Relaxed structures from a DFT study of these cases:
- an O vacancy with 2 N in place of 2 O beside it near the interface of amorphous Al2O3 on amorphous InGa3Zn2O8
- an O vacancy near the interface of amorphous Al2O3 on amorphous InGa3Zn2O8

They can include metastable forms and reference structures, such as a clean host or a free molecule. Learned potentials proposed many of the starting structures, and made any amorphous part.

A periodic cell (Al52Ga30In10N2O155Zn20, charge -2), relaxed in r2SCAN:
269
Lattice="11 0 0 0 11 0 0 0 25.3497" pbc="T T T"
Ga 8.36 3.896 0.234
O 7.862 9.351 0.238
O 0.272 9.891 0.278
In 2.497 3.89 0.432
Zn 7.579 0.31 0.717
Zn 3.583 0.688 0.686
O 5.647 7.177 0.801
Ga 9.58 9.066 0.944
Ga 5.534 5.213 0.957
Ga 3.39 7.326 1.006
O 3.675 5.462 1.141
O 5.76 3.165 1.203
O 8.94 5.452 1.173
O 1.488 7.717 1.203
In 10.973 6.169 1.273
O 8.976 2.809 1.607
O 2.967 2.292 1.692
Zn 10.926 2.84 1.716
O 3.279 10.096 1.706
O 0.342 0.954 1.772
Zn 1.422 9.748 1.904
O 8.992 10.54 2.134
O 6.285 0.332 2.175
O 0.776 4.442 2.348
O 9.876 7.784 2.354
Ga 6.054 2.076 2.616
O 6.014 5.472 2.791
Zn 8.314 6.387 2.804
O 3.916 7.815 2.754
O 7.273 7.986 3.117
Ga 10.275 0.357 3.206
Ga 5.624 7.27 3.242
Zn 8.723 3.657 3.291
Ga 3.844 9.844 3.425
Ga 2.838 2.014 3.479
In 7.303 10.005 3.484
O 0.4 9.829 3.627
O 7.31 2.425 3.918
O 4.67 2.51 3.873
Zn 4.811 4.545 3.928
O 0.985 6.704 3.867
Ga 10.753 8.06 3.976
O 2.865 0.33 4.106
Ga 1.288 4.796 4.099
O 10.039 1.889 4.282
O 8.739 5.221 4.322
Zn 2.838 7.114 4.334
O 5.422 9.765 4.356
O 1.772 2.936 4.61
O 3.132 5.188 4.656
O 8.752 10.685 4.878
O 2.97 8.907 5.014
O 5.146 7.212 5.09
Ga 8.338 1.52 5.211
Zn 1.645 10.353 5.171
Ga 5.515 2.41 5.58
O 5.95 4.22 5.618
O 10.087 7.997 5.652
O 0.559 4.715 5.849
Zn 10.723 2.921 5.932
Ga 4.652 8.856 5.935
O 6.682 1.081 6.065
In 7.855 4.976 6.256
Zn 4.85 5.849 6.355
O 8.774 2.862 6.493
In 2.456 3.842 6.578
O 4.074 2.424 6.743
Zn 10.822 6.354 6.66
In 9.212 9.594 6.692
O 0.674 10.288 6.766
O 4.572 10.459 6.945
O 7.168 9.17 7.147
Ga 6.344 10.79 7.427
O 0.975 2.489 7.501
O 9.262 5.72 7.507
O 1.417 7.08 7.531
O 6.366 6.035 7.574
O 3.703 5.095 7.698
O 4.276 8.069 7.726
Zn 1.483 0.615 7.915
Ga 0.964 8.772 7.892
O 8.973 0.274 8.024
Ga 4.499 1.949 8.468
In 8.106 2.213 8.496
O 10.191 8.879 8.486
Ga 3.92 9.809 8.638
O 6.187 1.216 8.654
Zn 3.019 6.726 8.687
In 6.255 7.831 8.713
O 3.23 0.735 8.899
Ga 5.51 4.847 8.907
O 7.189 4.031 9.005
O 2.135 9.505 9.07
Ga 0.434 2.765 9.339
Zn 8.894 5.128 9.304
O 9.686 3.223 9.531
O 5.618 9.765 9.479
O 0.378 0.859 9.707
O 4.546 3.338 9.654
O 1.705 4.033 9.773
Ga 9.699 10.95 9.759
O 4.902 6.335 9.865
O 7.86 7.283 9.906
Ga 9.571 7.918 9.922
O 10.27 6.29 10.267
O 8.278 0.989 10.47
Zn 2.247 0.164 10.557
Zn 6.314 0.303 10.595
O 2.389 7.04 10.715
Ga 3.145 3.382 10.85
O 9.81 9.485 10.972
In 0.929 5.493 11.15
O 2.337 1.885 11.494
O 3.293 9.905 11.524
Ga 4.226 6.49 11.642
In 9.085 2.573 11.693
Zn 7.696 6.388 11.678
O 5.344 1.158 11.946
O 10.926 3.656 11.905
O 3.461 4.775 12.008
Ga 2.286 8.495 12.008
O 8.183 4.617 12.084
O 5.928 6.962 12.29
O 10.334 1.089 12.78
Ga 9.809 9.125 12.812
Ga 1.127 1.504 12.871
O 8.402 7.89 12.911
O 0.637 8.379 12.972
Zn 4.151 0.037 13.078
O 3.444 7.508 13.08
O 0.79 5.679 13.246
Ga 6.015 2.212 13.386
O 2.026 0.048 13.53
Zn 4.562 4.167 13.528
Ga 6.606 8.224 13.467
N 7.974 2.311 13.584
Al 0.135 4.109 13.598
O 6.263 9.98 13.66
Al 8.094 4.171 13.782
O 1.254 2.867 14.072
Al 0.78 7.086 14.241
O 9.633 10.065 14.366
Ga 9.283 1.078 14.503
O 9.695 4.307 14.601
O 7.455 5.543 14.757
N 5.203 1.294 14.868
Al 3.74 7.473 14.88
O 4.198 5.64 14.966
O 5.761 7.563 15.072
O 3.33 9.302 15.108
O 10.332 7.288 15.194
Al 1.96 10.474 15.164
Al 6.334 10.906 15.176
O 2.088 6.78 15.337
O 3.156 3.412 15.643
Al 5.847 5.737 15.629
Al 8.821 6.424 15.639
O 7.965 0.344 15.841
O 10.478 1.956 15.836
Al 9.911 8.992 15.79
Al 1.464 2.544 15.854
Al 2.578 5.09 15.882
O 0.617 9.633 16.042
O 2.185 0.935 16.094
Al 4.679 2.609 16.076
O 8.294 8.146 16.057
O 0.814 4.285 16.221
Al 9.907 3.614 16.399
O 5.811 4.055 16.421
O 5.754 9.792 16.453
Al 6.607 8.208 16.677
Al 4.082 9.395 16.723
O 8.154 2.86 16.928
O 8.999 5.191 16.93
O 4.079 7.666 16.988
O 6.666 6.345 17.168
Al 7.329 4.369 17.329
Al 8.009 1.185 17.401
O 2.692 5.324 17.639
O 4.333 1.913 17.659
O 2.906 10.182 17.665
Al 1.125 9.605 17.786
Al 2.703 1.019 17.931
O 1.563 2.516 17.863
Al 2.925 6.993 18.142
Al 1.224 4.352 18.209
O 1.454 7.947 18.247
O 10.26 9.097 18.217
O 6.596 0.616 18.326
O 10.322 3.458 18.255
O 6.903 8.539 18.416
O 9.395 0.794 18.469
O 0.926 0.184 18.634
Al 10.96 1.806 18.582
O 0.161 5.734 18.611
Al 7.293 6.827 18.883
Al 9.509 5.043 18.965
Al 10.792 7.437 18.976
O 7.544 4.752 19.064
O 9.028 6.846 19.117
Al 5.182 1.554 19.187
Al 6.45 10.068 19.332
Al 9.51 10.248 19.372
O 3.446 0.927 19.695
O 4.816 9.348 19.684
O 3.526 6.826 19.785
O 1.928 4.25 20.041
O 5.997 2.916 20.129
O 6.029 6.448 20.082
O 8 10.032 20.238
O 0.5 1.877 20.308
Al 1.04 0.134 20.504
Al 6.212 4.705 20.497
O 5.777 0.469 20.625
O 2.171 9.727 20.624
O 9.826 4.692 20.701
O 0.237 7.493 20.702
Al 4.971 7.82 20.654
Al 3.85 10.472 20.685
Al 2.989 5.486 20.779
O 10.472 10.343 20.822
Al 1.376 3.044 21.22
O 4.426 4.621 21.393
Al 6.609 1.831 21.465
Al 0.106 5.814 21.532
Al 1.794 8.129 21.542
O 6.297 8.521 21.704
O 1.868 6.234 21.921
O 3.658 8.174 21.912
Al 7.658 9.529 21.903
O 8.294 2.326 21.981
O 7.237 4.873 22.032
O 2.75 2.442 22.248
Al 8.918 4.19 22.152
O 1.081 0.368 22.312
O 0.496 3.975 22.404
O 3.988 10.914 22.504
Al 10.687 10.159 22.616
Al 4.185 3.402 22.658
O 9.154 9.037 22.743
O 5.681 2.465 22.847
O 9.865 6.023 22.796
O 7.166 0.058 22.877
Al 2.554 0.822 23.052
O 0.875 8.801 23.056
Al 8.484 1.32 23.458
Al 6.636 5.757 23.454
O 5.059 6.369 23.529
Al 4.282 7.898 23.502
Al 5.443 10.777 23.548
Al 9.313 7.458 23.569
O 9.997 0.465 23.896
O 9.301 3.765 23.945
Al 0.068 3.973 24.072
O 7.644 7.088 24.068
O 5.432 9.128 24.204
O 4.079 3.483 24.426
O 2.139 0.576 24.715
O 2.942 8.008 24.65
Al 5.741 2.588 24.765
O 6.688 4.56 24.834
Al 1.111 8.378 24.796
O 5.148 0.863 24.904
O 7.565 1.899 24.869
O 0.953 5.163 25.015
O 10.321 7.691 25.017
O 0.528 2.599 25.099
Al 6.647 8.176 25.095
Al 0.422 0.752 25.236

A periodic cell (Al52Ga30In10N2O155Zn20, charge +1, net moment 1 μB), relaxed in r2SCAN:
269
Lattice="11 0 0 0 11 0 0 0 25.3497" pbc="T T T"
Ga 8.358 3.903 0.227
O 7.858 9.383 0.23
O 0.278 9.908 0.286
In 2.515 3.901 0.428
Zn 7.544 0.337 0.715
Zn 3.609 0.667 0.679
O 5.601 7.189 0.726
Ga 9.579 9.098 0.925
Ga 5.536 5.231 0.966
Ga 3.436 7.336 1.006
O 5.784 3.196 1.203
O 3.678 5.463 1.167
O 8.946 5.459 1.16
O 1.51 7.728 1.206
In 10.978 6.194 1.254
O 8.978 2.815 1.604
O 2.98 2.281 1.664
Zn 10.92 2.867 1.681
O 3.29 10.086 1.717
O 0.36 0.988 1.769
Zn 1.435 9.706 1.901
O 8.969 10.564 2.135
O 6.25 0.356 2.189
O 0.774 4.457 2.319
O 9.848 7.805 2.325
Ga 6.021 2.105 2.619
Zn 8.288 6.406 2.749
O 5.993 5.498 2.809
O 3.924 7.803 2.789
O 7.245 7.988 3.113
Ga 10.271 0.389 3.155
Zn 8.686 3.687 3.253
Ga 2.797 2.003 3.442
Ga 5.612 7.271 3.354
Ga 3.853 9.843 3.434
In 7.269 10.005 3.455
O 0.359 9.836 3.596
O 4.616 2.551 3.849
O 7.265 2.485 3.928
Zn 4.735 4.587 3.905
O 0.899 6.704 3.869
Ga 10.684 8.079 3.959
O 2.885 0.336 4.12
Ga 1.226 4.795 4.073
O 9.98 1.859 4.289
O 8.709 5.245 4.294
Zn 2.748 7.119 4.29
O 5.408 9.72 4.398
O 1.727 2.927 4.577
O 3.062 5.205 4.674
O 8.628 10.686 4.92
O 2.929 8.883 5.025
Zn 1.604 10.337 5.087
Ga 8.267 1.53 5.193
O 5.165 7.171 5.186
Ga 5.416 2.44 5.553
O 5.841 4.243 5.642
O 10.05 8.036 5.659
O 0.474 4.683 5.817
Zn 10.659 2.897 5.865
O 6.585 1.119 6.04
Ga 4.588 8.799 5.96
In 7.768 4.964 6.166
O 8.695 2.861 6.508
In 2.401 3.867 6.516
Zn 4.753 5.84 6.463
Zn 10.702 6.315 6.586
O 3.971 2.382 6.723
In 9.083 9.587 6.677
O 0.618 10.338 6.687
O 4.486 10.393 6.988
O 7.062 9.152 7.196
Ga 6.269 10.795 7.306
O 0.92 2.456 7.448
O 9.126 5.734 7.455
O 1.28 7.055 7.455
Zn 1.623 0.643 7.634
O 6.29 5.928 7.697
Ga 0.852 8.768 7.72
O 3.562 5.073 7.766
O 4.202 7.969 7.774
O 8.851 0.283 8.028
Ga 4.416 1.861 8.424
In 8.019 2.206 8.498
O 10.126 8.972 8.485
O 6.106 1.127 8.645
Zn 2.791 6.662 8.708
Ga 3.844 9.704 8.665
In 6.166 7.784 8.751
O 3.109 0.69 8.892
O 2.038 9.406 8.932
Ga 5.473 4.783 9.01
Ga 0.355 2.671 9.225
O 7.146 3.962 9.246
Zn 8.786 5.119 9.233
O 4.484 3.246 9.62
O 9.652 3.208 9.58
O 5.444 9.624 9.633
Ga 9.584 10.88 9.724
O 0.206 0.858 9.796
O 1.582 3.9 9.868
O 7.824 7.43 9.932
Ga 9.575 7.937 9.895
O 4.9 6.226 10.039
O 10.165 6.25 10.174
Zn 1.831 10.925 10.312
Zn 6.292 0.163 10.494
O 8.195 0.937 10.53
O 2.129 6.774 10.658
Ga 3.08 3.262 10.784
O 9.868 9.474 11.011
In 0.65 5.318 11.189
O 2.889 9.74 11.354
O 2.377 1.713 11.512
Zn 7.793 6.503 11.645
In 9.051 2.603 11.657
O 5.126 0.956 11.832
Ga 4.446 6.277 11.826
Ga 2.166 8.184 11.876
O 0.002 3.405 12.145
O 3.719 4.458 12.098
O 8.576 4.831 12.077
Zn 3.512 0.147 12.497
O 6.071 6.906 12.451
Ga 0.93 1.591 12.73
Ga 9.882 9.094 12.861
O 10.107 1.155 13.026
O 3.473 7.402 12.971
O 8.492 7.896 12.97
O 0.611 8.248 12.993
N 7.411 2.85 13.086
Ga 5.966 1.755 13.194
O 0.721 5.591 13.299
O 1.786 0.077 13.5
Ga 6.736 8.296 13.528
Al 8.164 4.4 13.719
O 6.622 10.101 13.688
Zn 3.337 3.763 13.759
Al 0.234 4.034 13.922
O 1.541 2.787 14.025
Al 0.704 7.022 14.299
O 9.836 9.929 14.515
O 9.608 3.919 14.612
Ga 9.693 0.765 14.802
O 7.533 5.67 14.753
Al 3.753 7.503 14.789
N 5.445 1.487 14.926
O 4.208 5.7 14.988
O 3.403 9.325 15.042
O 5.789 7.655 15.076
Al 2.035 10.496 15.123
Al 6.471 10.956 15.206
O 2.105 6.853 15.3
O 10.351 7.226 15.388
O 3.29 3.476 15.647
Al 5.88 5.836 15.593
O 8.111 0.47 15.826
O 0.872 4.311 15.813
Al 8.733 6.557 15.839
Al 1.576 2.529 15.892
Al 2.595 5.214 15.915
O 10.694 1.904 15.967
Al 10.065 8.937 16.046
O 2.375 0.959 16.052
O 8.326 8.291 16.118
O 0.772 9.66 16.082
Al 4.86 2.731 16.158
Al 9.882 3.567 16.426
O 5.906 4.17 16.398
O 5.809 9.874 16.433
Al 6.642 8.293 16.717
Al 4.147 9.405 16.674
O 9.06 5.171 16.914
O 8.197 2.872 16.984
O 4.144 7.691 17.014
O 6.823 6.42 17.11
Al 7.397 4.419 17.346
Al 8.055 1.209 17.468
O 4.441 1.998 17.675
O 2.67 5.35 17.651
O 3.034 10.219 17.66
O 1.681 2.609 17.794
Al 1.295 9.65 17.801
Al 2.83 1.049 17.93
O 10.299 9.12 18.092
O 10.444 3.488 18.207
Al 2.996 7.027 18.182
O 6.642 0.616 18.319
O 1.521 7.981 18.262
O 9.481 0.805 18.442
Al 1.316 4.366 18.409
O 6.923 8.573 18.448
Al 0.045 1.815 18.528
O 1.035 0.242 18.58
O 0.221 5.75 18.583
Al 7.347 6.871 18.915
Al 9.562 5.084 18.962
O 9.098 6.896 19.048
Al 10.87 7.453 18.965
O 7.607 4.812 19.06
Al 5.261 1.583 19.222
Al 9.562 10.25 19.34
Al 6.48 10.085 19.401
O 3.526 0.962 19.675
O 4.835 9.371 19.68
O 3.574 6.821 19.81
O 6.087 2.938 20.131
O 1.985 4.273 20.11
O 6.066 6.467 20.075
O 0.577 1.923 20.245
O 8.073 10.077 20.225
Al 1.092 0.176 20.483
Al 6.247 4.727 20.53
O 5.847 0.489 20.623
O 2.204 9.763 20.584
O 9.882 4.73 20.678
O 0.288 7.512 20.686
Al 5.018 7.852 20.667
Al 3.882 10.489 20.686
O 10.549 10.341 20.765
Al 3.049 5.522 20.859
Al 1.397 3.043 21.272
O 4.476 4.614 21.392
Al 6.683 1.844 21.492
Al 0.143 5.847 21.559
Al 1.83 8.174 21.55
O 6.367 8.591 21.631
O 3.689 8.232 21.902
Al 7.718 9.586 21.902
O 8.359 2.363 21.979
O 7.285 4.902 22.032
O 1.899 6.274 21.956
Al 8.971 4.235 22.156
O 1.111 0.428 22.273
O 2.781 2.465 22.265
O 0.494 3.998 22.408
O 4.021 10.954 22.483
Al 10.727 10.196 22.597
Al 4.227 3.408 22.67
O 9.206 9.07 22.724
O 5.72 2.476 22.848
O 9.866 6.048 22.777
O 7.21 0.113 22.859
O 0.919 8.854 23.045
Al 2.583 0.837 23.055
O 5.082 6.402 23.417
Al 8.542 1.377 23.473
Al 6.657 5.781 23.451
Al 4.29 7.921 23.502
Al 5.478 10.814 23.532
Al 9.324 7.487 23.561
O 10.043 0.49 23.879
O 9.325 3.778 23.951
Al 0.089 3.98 24.088
O 7.657 7.124 24.056
O 5.457 9.156 24.159
O 4.109 3.502 24.429
O 2.956 8.016 24.648
O 2.161 0.553 24.705
Al 5.763 2.612 24.771
O 6.692 4.59 24.829
Al 1.132 8.399 24.791
O 5.182 0.877 24.906
O 7.588 1.931 24.872
O 0.971 5.18 25.008
O 10.345 7.713 24.997
O 0.568 2.603 25.087
Al 6.648 8.204 25.08
Al 0.454 0.759 25.239

A periodic cell (Al52Ga30In10N2O155Zn20, charge +3, net moment 1 μB), relaxed in r2SCAN:
269
Lattice="11 0 0 0 11 0 0 0 25.3497" pbc="T T T"
Ga 8.382 3.856 0.225
O 7.9 9.423 0.182
O 0.277 9.912 0.274
In 2.488 3.867 0.434
O 5.626 7.066 0.472
Zn 7.59 0.367 0.742
Zn 3.626 0.661 0.687
Ga 9.59 9.1 0.921
Ga 5.5 5.126 0.964
Ga 3.294 7.277 1.034
O 5.786 3.178 1.211
O 3.655 5.443 1.16
O 8.932 5.426 1.156
O 1.451 7.726 1.222
In 10.946 6.172 1.256
O 8.99 2.786 1.616
O 2.988 2.266 1.671
Zn 10.925 2.842 1.701
O 3.285 10.081 1.717
O 0.374 0.965 1.771
Zn 1.424 9.772 1.898
O 8.971 10.56 2.133
O 6.252 0.35 2.186
O 0.778 4.438 2.307
O 9.807 7.799 2.319
Ga 6.012 2.09 2.637
Zn 8.245 6.419 2.714
O 3.932 7.766 2.735
O 5.959 5.52 2.771
O 7.139 8.012 2.842
Ga 10.267 0.384 3.161
Zn 8.669 3.721 3.234
Ga 2.793 1.992 3.448
Ga 5.591 7.276 3.399
Ga 3.857 9.84 3.426
In 7.268 9.984 3.436
O 0.346 9.824 3.586
O 4.607 2.554 3.847
O 0.862 6.68 3.841
O 7.271 2.508 3.906
Zn 4.729 4.59 3.904
Ga 10.662 8.069 3.946
O 2.9 0.325 4.134
Ga 1.211 4.771 4.066
Zn 2.707 7.101 4.243
O 9.977 1.842 4.294
O 8.652 5.284 4.277
O 5.414 9.639 4.374
O 1.721 2.916 4.58
O 3.046 5.208 4.659
O 8.601 10.674 4.915
O 2.929 8.85 4.973
Zn 1.6 10.305 5.062
Ga 8.245 1.528 5.161
O 5.206 7.14 5.205
Ga 5.373 2.441 5.562
O 5.818 4.236 5.638
O 10.019 8.038 5.641
O 0.439 4.665 5.801
Zn 10.635 2.876 5.873
O 6.546 1.104 5.98
Ga 4.56 8.755 5.953
In 7.747 4.964 6.165
O 8.664 2.85 6.49
In 2.364 3.873 6.518
Zn 4.731 5.815 6.476
Zn 10.672 6.309 6.554
O 3.924 2.364 6.723
In 9.066 9.592 6.686
O 0.624 10.335 6.668
O 4.429 10.371 6.947
O 7.04 9.162 7.187
Ga 6.21 10.785 7.233
O 1.267 7.038 7.399
Zn 1.692 0.655 7.523
O 0.901 2.434 7.452
O 9.114 5.725 7.459
O 6.28 5.913 7.697
O 4.185 7.942 7.745
Ga 0.826 8.746 7.679
O 3.531 5.058 7.768
O 8.889 0.282 8.058
Ga 4.388 1.859 8.425
In 8.009 2.193 8.469
O 10.112 8.907 8.455
O 6.084 1.113 8.587
Ga 3.813 9.68 8.637
Zn 2.755 6.657 8.673
In 6.152 7.774 8.742
O 3.085 0.673 8.878
O 2.015 9.369 8.896
Ga 5.482 4.775 9.021
Ga 0.346 2.652 9.229
O 7.14 3.937 9.233
Zn 8.768 5.096 9.224
O 4.489 3.238 9.619
O 9.637 3.198 9.566
O 5.398 9.598 9.607
O 1.563 3.908 9.85
Ga 9.554 10.904 9.773
O 0.161 0.895 9.932
Ga 9.534 7.926 9.883
O 4.902 6.223 10.035
O 7.779 7.456 9.966
Zn 1.752 10.871 10.23
O 10.037 6.228 10.313
Zn 6.262 0.14 10.388
O 8.14 0.938 10.552
O 2.07 6.797 10.606
Ga 3.077 3.313 10.765
O 9.856 9.471 10.998
In 0.646 5.328 11.167
O 2.838 9.748 11.301
O 2.403 1.77 11.52
In 9.028 2.614 11.63
Zn 7.794 6.486 11.676
O 5.156 0.852 11.834
Ga 4.464 6.316 11.816
Ga 2.136 8.191 11.832
O 10.96 3.437 12.133
O 3.705 4.515 12.076
O 8.292 4.689 12.111
Zn 3.446 0.188 12.388
O 6.06 7.026 12.433
Ga 0.924 1.61 12.689
O 3.447 7.424 12.936
Ga 9.896 9.12 12.852
O 10.116 1.16 13.026
O 8.47 7.955 12.985
O 0.605 8.268 12.98
Ga 6.194 1.179 13.236
N 7.513 2.531 13.286
O 0.709 5.604 13.287
O 1.784 0.096 13.481
Ga 6.744 8.369 13.538
Zn 3.299 3.773 13.706
Al 8.092 4.266 13.784
O 6.665 10.274 13.808
Al 0.218 4.046 13.901
O 1.524 2.8 14.007
Al 0.704 7.039 14.279
O 9.816 9.943 14.516
O 9.603 3.906 14.614
Al 3.742 7.517 14.74
Ga 9.769 0.777 14.816
O 7.518 5.631 14.751
N 5.552 1.488 15.03
O 4.216 5.733 14.973
O 3.426 9.333 15.041
O 5.812 7.7 15.064
Al 2.054 10.51 15.1
O 2.106 6.875 15.284
O 10.354 7.25 15.366
Al 6.603 10.949 15.463
O 3.296 3.495 15.604
Al 5.877 5.854 15.581
O 0.868 4.321 15.806
Al 8.748 6.56 15.793
O 8.217 0.488 15.931
Al 1.585 2.536 15.876
Al 2.59 5.237 15.896
O 2.436 0.978 16.022
O 10.733 1.914 15.983
Al 10.063 8.95 16.046
O 8.311 8.289 16.109
O 0.778 9.691 16.063
Al 4.833 2.794 16.2
Al 9.929 3.603 16.431
O 5.921 4.176 16.384
O 5.809 9.846 16.519
Al 4.137 9.378 16.685
Al 6.635 8.248 16.756
O 9.088 5.206 16.905
O 8.223 2.916 16.988
O 4.181 7.678 17.035
O 6.812 6.407 17.118
Al 7.417 4.465 17.34
Al 8.121 1.282 17.548
O 2.695 5.35 17.633
O 4.441 2.021 17.688
O 3.043 10.226 17.655
O 1.707 2.615 17.784
Al 1.298 9.658 17.783
Al 2.836 1.051 17.93
O 10.312 9.138 18.08
O 10.473 3.503 18.212
Al 3.011 7.024 18.187
O 1.539 7.991 18.249
O 6.667 0.65 18.302
Al 1.361 4.369 18.422
O 9.521 0.842 18.509
Al 0.084 1.833 18.547
O 6.953 8.561 18.471
O 1.064 0.249 18.577
O 0.265 5.751 18.607
Al 7.384 6.867 18.943
Al 9.599 5.09 18.965
Al 10.9 7.458 18.968
O 7.628 4.829 19.065
O 9.133 6.899 19.056
Al 5.264 1.611 19.23
Al 6.504 10.101 19.382
Al 9.588 10.256 19.352
O 3.537 0.973 19.675
O 4.869 9.38 19.7
O 3.593 6.827 19.814
O 2.057 4.265 20.116
O 6.09 6.475 20.095
O 6.066 2.969 20.154
O 8.086 10.087 20.223
O 0.629 1.925 20.251
Al 1.135 0.17 20.484
Al 6.278 4.745 20.547
O 5.861 0.507 20.607
O 2.258 9.753 20.612
O 9.902 4.726 20.678
O 0.311 7.517 20.689
Al 5.045 7.862 20.672
Al 3.92 10.518 20.684
O 10.59 10.335 20.76
Al 3.072 5.542 20.882
Al 1.442 3.043 21.28
Al 6.696 1.849 21.498
O 4.52 4.711 21.514
Al 0.163 5.843 21.555
Al 1.846 8.166 21.562
O 6.386 8.572 21.678
O 3.73 8.146 21.945
Al 7.736 9.593 21.9
O 8.369 2.38 21.966
O 1.906 6.273 21.967
O 7.303 4.92 22.053
Al 8.996 4.232 22.153
O 1.142 0.427 22.273
O 2.821 2.461 22.275
O 0.525 3.995 22.404
O 4.05 10.938 22.488
Al 10.752 10.207 22.592
Al 4.246 3.413 22.701
O 9.23 9.083 22.709
O 7.229 0.134 22.841
O 9.892 6.034 22.777
O 5.73 2.468 22.855
O 0.931 8.851 23.049
Al 2.611 0.829 23.062
Al 8.573 1.399 23.465
Al 6.733 5.762 23.504
Al 9.375 7.497 23.528
Al 5.511 10.855 23.535
Al 4.282 8.013 23.575
O 5.123 6.455 23.668
O 10.068 0.507 23.865
O 9.345 3.755 23.941
O 7.708 7.136 24.023
Al 0.106 3.986 24.081
O 5.482 9.2 24.186
O 4.136 3.532 24.453
O 2.178 0.553 24.709
O 2.938 8.036 24.69
Al 5.785 2.61 24.773
O 6.713 4.543 24.825
Al 1.107 8.407 24.8
O 5.188 0.895 24.91
O 7.609 1.932 24.87
O 0.974 5.189 25.01
O 10.345 7.711 24.993
Al 6.727 8.245 25.019
O 0.586 2.61 25.092
Al 0.466 0.764 25.228
